Relaxed structures from a DFT study of Al substituting for Ir at the asymmetric 52.2° grain boundary (3 -4 0)/(2 -11 10) (Σ75) in CsCl-type IrAl

They can include metastable forms and reference structures, such as a clean host or a free molecule. Learned potentials proposed many of the starting structures, and made any amorphous part.

A form of the boundary (Al169Ir153), relaxed in r2SCAN:
322
Lattice="8.9808 0 0.0034 -2.9936 14.968 -0.0122 2.8848 -4.2514 33.3204" pbc="T T T"
Ir 4.49 0 0
Ir -1.497 14.962 0.004
Al 0.009 12.884 0.323
Al 3.003 12.886 0.321
Al 5.993 12.888 0.319
Ir -1.486 10.785 0.591
Ir 1.505 10.78 0.601
Ir 4.501 10.786 0.589
Al 0.002 8.677 0.908
Al 3.001 8.678 0.893
Al 5.992 8.679 0.891
Ir 1.49 6.576 1.196
Ir 4.486 6.584 1.179
Ir 7.477 6.584 1.19
Al -0.015 4.481 1.509
Al 2.984 4.482 1.5
Al 5.974 4.485 1.497
Ir 1.488 2.376 1.778
Ir 4.484 2.374 1.767
Ir 7.475 2.373 1.785
Al 2.993 0.285 2.123
Al 5.992 0.282 2.119
Al 8.986 0.288 2.126
Ir -1.481 13.176 2.404
Ir 1.507 13.17 2.413
Ir 4.501 13.188 2.394
Al 0.019 11.076 2.699
Al 3.001 11.077 2.685
Al 6.009 11.079 2.678
Ir -1.5 8.979 2.981
Ir 1.513 8.963 2.976
Ir 4.501 8.967 2.957
Al -0.014 6.861 3.309
Al 2.982 6.864 3.307
Al 5.975 6.869 3.313
Ir 4.471 4.78 3.54
Ir 1.477 4.764 3.565
Ir 7.454 4.778 3.565
Al -0.021 2.674 3.883
Al 2.982 2.672 3.855
Al 5.971 2.682 3.861
Ir 1.505 0.59 4.215
Ir 4.499 0.562 4.202
Ir 7.487 0.573 4.224
Al 0.049 13.468 4.607
Al 2.989 13.466 4.611
Al 6.029 13.482 4.561
Ir -1.463 11.387 4.747
Ir 4.524 11.374 4.704
Ir 1.521 11.361 4.767
Al 0.023 9.231 5.037
Al 3.113 9.244 5.118
Al 5.91 9.268 5.17
Ir 1.47 7.125 5.357
Ir 7.458 7.149 5.358
Ir 4.469 7.151 5.39
Al -0.097 5.095 5.699
Al 2.991 5.108 5.72
Al 5.894 5.108 5.817
Ir 1.477 2.985 5.898
Ir 4.46 2.974 5.882
Ir 7.438 2.971 5.925
Al 3.092 0.885 6.391
Al 5.983 0.893 6.401
Al 8.941 0.869 6.466
Ir 4.535 13.758 6.646
Ir -1.454 13.79 6.656
Al 3.146 11.506 6.792
Al 5.963 11.574 6.774
Al 0.008 11.642 6.889
Ir 1.603 13.698 6.909
Ir -1.428 9.492 7.021
Ir 1.598 9.457 7.025
Al 5.89 7.561 7.467
Al 2.992 7.273 7.587
Al -0.055 7.47 7.741
Ir 1.326 5.365 7.762
Al -0.092 3.233 7.875
Al 3.031 3.576 7.876
Ir 7.303 5.436 7.94
Al 5.811 3.313 7.955
Ir 1.649 1.241 8.362
Al 3.391 9.596 8.734
Al 6.546 -0.48 8.836
Al 0.321 9.984 8.919
Al 6.919 10.795 8.997
Ir 4.605 11.84 8.95
Al 9.399 -1.142 9.071
Al 3.929 0.137 9.092
Al 2.118 12.163 9.136
Ir -0.216 12.809 9.195
Al 8.462 1.349 9.788
Ir 5.921 1.778 9.871
Ir 0.942 3.536 10.047
Ir 4.916 4.634 10.05
Al 2.519 5.574 10.013
Al 3.383 2.513 10.071
Al 7.422 4.054 10.082
Al 6.456 6.868 10.192
Ir -0.031 6.264 10.271
Ir 3.964 7.662 10.314
Al 1.443 8.292 10.664
Ir -1.1 9.119 10.781
Al 5.342 9.763 10.83
Ir 2.842 10.497 10.993
Al 0.343 11.225 11.164
Ir 6.825 11.922 11.199
Al 4.357 12.642 11.288
Al 2.372 -0.924 11.384
Ir 1.869 13.272 11.415
Ir 8.916 -0.329 11.659
Al 6.443 0.299 11.729
Al 1.455 1.722 11.825
Ir 3.932 1.005 11.903
Ir 7.946 2.443 12.043
Al 5.444 3.12 12.036
Ir 2.967 3.862 12.192
Al 0.449 4.581 12.239
Ir 6.928 5.248 12.334
Al 4.455 5.943 12.293
Ir 1.969 6.63 12.516
Al -0.561 7.335 12.552
Ir 5.911 8.017 12.704
Al 3.449 8.712 12.762
Ir 0.952 9.434 12.976
Al 7.397 10.141 13.021
Ir 4.909 10.841 13.165
Al 2.403 11.555 13.267
Ir -0.104 12.246 13.416
Al 6.404 12.945 13.495
Ir 6.888 -1.348 13.633
Al 4.418 -0.644 13.726
Ir 1.94 0.065 13.831
Al 8.437 0.76 13.903
Ir 5.963 1.469 14.032
Al 3.451 2.168 14.078
Ir 0.962 2.869 14.188
Al 7.439 3.568 14.266
Ir 4.949 4.257 14.365
Al 2.453 4.948 14.446
Ir -0.049 5.655 14.546
Al 6.428 6.347 14.613
Ir 3.933 7.029 14.721
Al 1.45 7.727 14.813
Ir 7.923 8.429 14.917
Al 5.431 9.117 15
Ir 2.942 9.823 15.14
Al 0.439 10.525 15.24
Ir 6.922 11.219 15.361
Al 4.433 11.917 15.458
Ir 1.93 12.626 15.583
Al 2.433 -1.624 15.683
Ir 8.924 -0.935 15.785
Al 6.432 -0.222 15.892
Ir 3.949 0.48 15.998
Al 1.452 1.173 16.084
Ir 7.951 1.873 16.204
Al 5.446 2.574 16.29
Ir 2.954 3.262 16.391
Al 0.457 3.953 16.47
Ir 6.943 4.656 16.565
Al 4.442 5.346 16.658
Ir 1.942 6.036 16.751
Al 8.428 6.739 16.846
Ir 5.931 7.43 16.926
Al 3.439 8.118 17.026
Ir 0.933 8.819 17.112
Al 7.433 9.518 17.232
Ir 4.936 10.212 17.318
Al 2.452 10.913 17.424
Ir -0.039 11.627 17.532
Al 6.452 12.316 17.634
Ir 6.955 -1.934 17.733
Al 4.452 -1.225 17.858
Ir 1.963 -0.527 17.955
Al 8.446 0.167 18.076
Ir 5.943 0.869 18.176
Al 3.454 1.575 18.316
Ir 0.961 2.263 18.399
Al 7.435 2.965 18.503
Ir 4.952 3.663 18.595
Al 2.457 4.345 18.703
Ir 8.933 5.037 18.77
Al 6.431 5.744 18.87
Ir 3.935 6.434 18.951
Al 1.446 7.124 19.05
Ir 7.923 7.823 19.128
Al 5.434 8.524 19.238
Ir 2.922 9.223 19.285
Al 0.448 9.932 19.413
Ir 6.945 10.627 19.485
Al 4.467 11.336 19.591
Ir 1.996 12.04 19.683
Al 2.481 -2.253 19.821
Ir 8.989 -1.554 19.9
Al 6.481 -0.863 20.049
Ir 3.976 -0.15 20.151
Al 1.488 0.551 20.296
Ir 7.933 1.258 20.34
Al 5.435 1.98 20.554
Ir 2.974 2.674 20.612
Al 9.446 3.357 20.764
Ir 6.916 4.062 20.8
Al 4.43 4.749 21.023
Ir 1.956 5.444 20.982
Al 8.436 6.111 21.077
Ir 5.918 6.83 21.124
Al 3.441 7.572 21.28
Ir 0.938 8.249 21.273
Ir 4.952 9.687 21.413
Al 7.429 8.97 21.491
Al 2.441 10.393 21.588
Ir -0.032 11.021 21.658
Ir 7.015 -2.581 21.901
Al 6.512 11.616 21.932
Al 4.528 -1.95 22.029
Ir 2.06 -1.23 22.117
Al 8.542 -0.533 22.152
Ir 6.042 0.195 22.323
Al 3.543 0.929 22.486
Ir 9.985 1.572 22.535
Al 7.441 2.4 22.653
Ir 4.921 3.03 23.002
Ir 8.916 4.428 23.045
Al 2.428 3.824 23.124
Al 1.462 6.638 23.234
Al 5.501 8.179 23.245
Al 6.365 5.118 23.303
Ir 3.969 6.057 23.266
Ir 7.943 7.156 23.269
Ir 2.964 8.914 23.445
Al 0.422 9.343 23.528
Ir 9.1 -2.118 24.121
Al 6.766 -1.471 24.18
Al 4.955 10.555 24.224
Al -0.515 11.833 24.245
Al 1.966 -0.104 24.319
Ir 4.279 -1.148 24.366
Al 8.563 0.708 24.397
Al 2.339 11.172 24.48
Al 5.493 1.096 24.582
Ir 7.236 9.451 24.954
Ir 1.582 5.256 25.376
Al 5.854 7.116 25.44
Al 3.074 7.379 25.361
Al 8.976 7.459 25.441
Al 8.939 3.221 25.575
Ir 7.558 5.327 25.554
Al 5.893 3.419 25.729
Al 2.994 3.131 25.849
Ir 7.286 1.235 26.291
Ir 10.313 1.2 26.295
Ir 7.281 -3.006 26.407
Al 8.877 -0.95 26.428
Al 2.921 -0.882 26.543
Al 5.739 -0.814 26.524
Ir 4.35 -3.066 26.67
Ir 10.339 -3.098 26.66
Al -0.056 9.823 26.851
Al 2.902 9.799 26.915
Al 5.793 9.807 26.925
Ir 1.447 7.721 27.391
Ir 4.425 7.718 27.435
Ir 7.408 7.707 27.418
Al 2.991 5.584 27.499
Al 5.894 5.584 27.596
Al 8.982 5.597 27.617
Ir 4.416 3.541 27.926
Ir 1.427 3.543 27.958
Ir 7.415 3.567 27.96
Al 2.975 1.424 28.146
Al 5.772 1.448 28.198
Al 8.862 1.461 28.279
Ir 7.364 -0.669 28.549
Ir 4.361 -0.682 28.612
Ir 10.347 -0.695 28.569
Al 5.896 -2.774 28.706
Al 8.836 -2.776 28.709
Al 2.856 -2.79 28.756
Ir 1.398 10.119 29.092
Ir 4.386 10.13 29.114
Ir 7.379 10.102 29.102
Al 8.905 8.018 29.433
Al 2.913 8.01 29.455
Al 5.903 8.02 29.462
Ir 1.431 5.913 29.751
Ir 4.413 5.912 29.776
Ir 7.407 5.928 29.751
Al 2.91 3.823 30.004
Al 5.903 3.828 30.009
Al 8.898 3.831 30.007
Ir 7.372 1.729 30.34
Ir 10.385 1.713 30.335
Ir 4.384 1.725 30.359
Al 2.876 -0.387 30.639
Al 5.884 -0.385 30.631
Al 8.866 -0.384 30.618
Ir 4.384 -2.496 30.922
Ir 7.378 -2.478 30.903
Ir 10.366 -2.484 30.912
Al -0.102 10.404 31.191
Al 2.892 10.41 31.198
Al 5.892 10.407 31.193
Ir 1.41 8.319 31.531
Ir 4.4 8.318 31.549
Ir 7.397 8.315 31.539
Al 2.911 6.207 31.819
Al 5.901 6.21 31.816
Al 8.9 6.211 31.807
Ir 1.407 4.107 32.126
Ir 4.398 4.108 32.137
Ir 7.394 4.116 32.12
Al 2.893 2.013 32.425
Al 5.884 2.014 32.423
Al 8.883 2.014 32.409
Ir 4.383 -0.094 32.727
Ir 7.38 -0.088 32.715
Ir 10.37 -0.093 32.726
Al 2.892 -2.196 32.997
Al 5.882 -2.194 32.996
Al 8.876 -2.192 32.993
Ir 7.388 10.698 33.3

A form of the boundary (Al167Ir151), relaxed in r2SCAN:
318
Lattice="8.9808 0 -0.0039 -2.9936 14.968 -0.0048 -2.9156 -4.2812 33.0505" pbc="T T T"
Ir 4.49 0 0
Ir 7.484 0.004 0
Ir -1.497 14.964 -0.009
Al 0.008 12.882 0.319
Al 3 12.886 0.323
Al 5.998 12.881 0.322
Ir -1.488 10.775 0.598
Ir 1.505 10.783 0.592
Ir 4.502 10.781 0.597
Al 0.004 8.674 0.901
Al 2.996 8.676 0.906
Al 5.99 8.676 0.913
Ir 1.49 6.586 1.183
Ir 4.484 6.587 1.19
Ir 7.478 6.585 1.192
Al -0.011 4.491 1.496
Al 2.981 4.49 1.49
Al 5.973 4.49 1.502
Ir 1.492 2.373 1.765
Ir 4.483 2.373 1.777
Ir 7.476 2.382 1.77
Al 0.007 0.284 2.121
Al 3.003 0.28 2.115
Al 5.988 0.288 2.124
Ir -1.481 13.162 2.407
Ir 1.509 13.181 2.392
Ir 4.508 13.176 2.399
Al 0.001 11.068 2.688
Al 3.021 11.07 2.677
Al 6.004 11.069 2.7
Ir -1.487 8.969 2.998
Ir 1.495 8.968 2.975
Ir 4.489 8.978 2.993
Al -0.021 6.878 3.324
Al 2.981 6.878 3.319
Al 5.97 6.873 3.322
Ir 1.478 4.789 3.534
Ir 4.459 4.782 3.551
Ir 7.464 4.78 3.558
Al -0.006 2.673 3.835
Al 2.981 2.679 3.847
Al 5.964 2.677 3.862
Ir 1.521 0.558 4.193
Ir 4.495 0.572 4.223
Ir 7.494 0.587 4.197
Al -2.942 13.458 4.579
Al 0.014 13.469 4.593
Al 3.035 13.471 4.552
Ir 1.527 11.358 4.694
Ir 4.527 11.374 4.744
Ir -1.477 11.358 4.774
Al 6.03 9.235 5.108
Al 0.053 9.243 5.213
Al 2.906 9.259 5.166
Ir -1.536 7.15 5.397
Ir 1.465 7.165 5.404
Ir 4.454 7.154 5.363
Al 0.004 5.115 5.699
Al 5.882 5.105 5.682
Al 2.906 5.12 5.792
Ir 1.475 2.975 5.855
Ir 4.446 2.963 5.896
Ir 7.467 2.987 5.859
Al 0.1 0.89 6.33
Al 5.964 0.855 6.434
Al 3.013 0.898 6.533
Ir 1.562 13.745 6.648
Ir 4.562 13.768 6.623
Al 0.176 11.56 6.742
Al 2.996 11.561 6.774
Ir -1.424 13.721 6.798
Al -2.977 11.58 6.914
Ir 4.507 9.494 7.028
Ir -1.405 9.533 7.199
Al 2.881 7.555 7.533
Al -0.007 7.259 7.585
Ir -1.666 5.369 7.725
Al 5.914 3.218 7.823
Al 0.014 3.567 7.825
Al 2.823 3.343 7.907
Ir 4.345 5.426 7.899
Al 5.907 7.594 7.925
Ir 7.666 1.202 8.311
Al 0.611 9.564 8.62
Al 3.472 -0.708 8.897
Al 4.306 10.87 8.944
Al -1.016 11.71 8.942
Ir 1.643 11.835 8.891
Al 0.993 0.216 8.965
Al 3.432 13.798 8.983
Ir -3.107 12.93 9.108
Al 5.488 1.307 9.682
Ir 2.982 1.743 9.766
Al -0.376 5.551 9.936
Al 0.464 2.525 9.997
Ir 7.005 3.493 9.966
Al 4.504 4.016 10.006
Ir 2.003 4.629 9.978
Al 3.58 6.769 10.149
Ir 6.073 6.216 10.151
Ir 1.153 7.657 10.158
Al -1.465 8.324 10.309
Al 2.457 9.818 10.721
Ir -0.067 10.458 10.879
Al -2.591 11.196 11.003
Ir 3.925 11.915 11.068
Al 1.451 12.621 11.213
Ir -1.022 13.262 11.211
Al -0.532 -0.923 11.313
Ir 5.997 -0.328 11.563
Al 3.527 0.29 11.636
Al -1.462 1.705 11.718
Ir 1.021 1.003 11.805
Ir 5.027 2.429 11.942
Al 2.537 3.11 11.939
Ir 0.054 3.86 12.092
Al 6.523 4.573 12.14
Ir 4.03 5.242 12.232
Al 1.539 5.946 12.197
Ir -0.945 6.649 12.343
Al 5.491 7.447 12.25
Ir 3.021 8.026 12.548
Al 0.538 8.696 12.619
Ir -1.99 9.429 12.765
Al 4.508 10.088 12.763
Ir 2.01 10.832 13.043
Al -0.515 11.548 13.118
Ir -3.016 12.24 13.266
Al 3.495 12.937 13.38
Ir 3.973 -1.361 13.515
Al 1.505 -0.677 13.575
Ir -0.976 0.06 13.72
Al 5.522 0.756 13.803
Ir 3.05 1.456 13.924
Al 0.537 2.162 13.972
Ir -1.951 2.859 14.078
Al 4.528 3.56 14.159
Ir 2.036 4.253 14.247
Al -0.471 4.96 14.312
Ir 6.02 5.657 14.406
Al 3.52 6.347 14.476
Ir 1.012 7.023 14.581
Al -1.472 7.729 14.641
Ir 5.011 8.422 14.747
Al 2.527 9.107 14.86
Ir 0.033 9.814 14.986
Al -2.471 10.505 15.064
Ir 4.016 11.21 15.213
Al 1.524 11.906 15.331
Ir -0.986 12.614 15.442
Al -0.483 -1.635 15.553
Ir 6.006 -0.94 15.666
Al 3.515 -0.231 15.778
Ir 1.031 0.467 15.869
Al -1.466 1.167 15.983
Ir 5.038 1.864 16.1
Al 2.532 2.562 16.172
Ir 0.038 3.254 16.27
Al -2.459 3.949 16.348
Ir 4.031 4.645 16.438
Al 1.529 5.337 16.524
Ir -0.959 6.041 16.604
Al 5.531 6.738 16.694
Ir 3.033 7.433 16.771
Al 0.54 8.124 16.869
Ir -1.966 8.823 16.942
Al 4.537 9.52 17.059
Ir 2.041 10.22 17.173
Al -0.443 10.918 17.264
Ir -2.934 11.627 17.375
Al 3.554 12.322 17.489
Ir 4.057 -1.927 17.599
Al 1.547 -1.219 17.711
Ir -0.945 -0.523 17.829
Al 5.543 0.182 17.978
Ir 3.038 0.873 18.056
Al 0.545 1.579 18.182
Ir -1.94 2.265 18.295
Al 4.544 2.958 18.401
Ir 2.06 3.663 18.461
Al -0.448 4.34 18.565
Ir -2.948 5.029 18.636
Al 3.543 5.727 18.73
Ir 1.036 6.434 18.795
Al -1.457 7.127 18.883
Ir 5.023 7.828 18.964
Al 2.534 8.525 19.07
Ir 0.022 9.231 19.118
Al -2.45 9.931 19.238
Ir 4.048 10.627 19.322
Al 1.566 11.364 19.467
Ir -0.901 12.048 19.527
Al -0.424 -2.25 19.662
Ir 6.087 -1.554 19.775
Al 3.587 -0.861 19.924
Ir 1.061 -0.145 19.999
Al -1.436 0.599 20.279
Ir 5.061 1.257 20.277
Al 2.533 1.991 20.423
Ir 0.051 2.66 20.494
Ir 4.016 4.038 20.699
Al -2.419 3.24 20.792
Al 1.533 4.741 20.845
Ir -0.959 5.445 20.81
Al -3.451 6.113 20.902
Ir 3.017 6.827 20.95
Al 0.535 7.577 21.103
Ir -1.955 8.257 21.099
Ir 2.051 9.684 21.237
Al 4.534 8.982 21.323
Al -0.455 10.397 21.406
Ir -2.926 11.015 21.479
Al 3.604 11.61 21.729
Ir 4.094 -2.575 21.83
Al 1.62 -1.934 21.829
Ir -0.853 -1.228 21.974
Al 5.663 -0.509 22.039
Ir 3.138 0.229 22.163
Al 0.615 0.869 22.321
Al 4.536 2.362 22.733
Ir 1.919 3.03 22.884
Al -0.509 3.917 22.893
Ir -3.001 4.471 22.891
Al -1.432 6.671 23.036
Al 2.607 8.161 23.045
Al 3.448 5.135 23.106
Ir 1.069 6.058 23.064
Ir -3.933 7.194 23.076
Ir 0.09 8.944 23.276
Al -2.417 9.38 23.359
Ir 6.179 -2.243 23.934
Al -0.36 -3.111 24.058
Al 4.087 -1.023 24.1
Al -1.234 -0.184 24.097
Al 2.079 10.47 24.077
Al -0.4 11.395 24.145
Ir 1.429 -1.149 24.15
Al 2.46 1.123 24.421
Ir -4.595 9.485 24.731
Al -2.835 3.093 25.116
Ir -1.274 5.261 25.143
Al 0.249 7.344 25.135
Al 3.057 7.12 25.216
Al -2.842 7.469 25.219
Ir 4.738 5.318 25.316
Al 0.19 3.132 25.509
Al 3.078 3.427 25.457
Ir 4.477 1.154 25.842
Ir -1.435 1.193 26.014
Al 6.049 -0.893 26.128
Ir 4.495 -3.034 26.243
Al 0.076 -0.874 26.268
Al 2.895 -0.873 26.299
Ir -1.491 -3.081 26.419
Ir 1.51 -3.058 26.394
Al 0.058 9.788 26.509
Al -2.892 9.832 26.608
Al 2.971 9.797 26.712
Ir -1.374 7.723 27.146
Ir -4.395 7.7 27.182
Ir 1.596 7.712 27.187
Al 0.166 5.567 27.25
Al 3.068 5.572 27.343
Al -2.81 5.582 27.36
Ir 1.606 3.521 27.638
Ir 4.607 3.536 27.645
Ir -1.383 3.533 27.679
Al 3.019 1.443 27.829
Al 0.166 1.428 27.876
Al -2.959 1.452 27.934
Ir -1.455 -0.687 28.298
Ir 1.545 -0.671 28.348
Ir 4.548 -0.672 28.267
Al 3.057 -2.782 28.449
Al 0.036 -2.785 28.49
Al 6.014 -2.772 28.463
Ir -4.422 10.1 28.844
Ir -1.423 10.115 28.819
Ir 1.55 10.129 28.849
Al -2.892 8.01 29.179
Al 0.09 8.008 29.195
Al 3.077 8.014 29.206
Ir -4.393 5.907 29.484
Ir -1.387 5.905 29.49
Ir 1.594 5.898 29.508
Al -2.899 3.813 29.72
Al 0.09 3.809 29.723
Al 3.093 3.808 29.718
Ir -1.418 1.709 30.049
Ir 4.559 1.718 30.043
Ir 1.577 1.719 30.067
Al -2.932 -0.382 30.341
Al 0.051 -0.384 30.364
Al 3.07 -0.381 30.354
Ir -1.436 -2.49 30.643
Ir 1.563 -2.494 30.65
Ir 4.553 -2.475 30.635
Al -2.916 10.399 30.917
Al 0.068 10.406 30.926
Al 3.064 10.403 30.921
Ir -4.404 8.305 31.272
Ir -1.411 8.314 31.264
Ir 1.58 8.314 31.277
Al -2.901 6.197 31.539
Al 3.082 6.195 31.545
Al 0.091 6.197 31.552
Ir -4.406 4.102 31.849
Ir -1.413 4.099 31.851
Ir 1.582 4.101 31.858
Al -2.918 2.01 32.128
Al 0.076 2.011 32.136
Al 3.068 2.013 32.141
Ir -1.43 -0.094 32.445
Ir 1.567 -0.096 32.449
Ir 4.56 -0.088 32.443
Al -2.926 -2.195 32.72
Al 0.071 -2.199 32.719
Al 3.064 -2.195 32.722
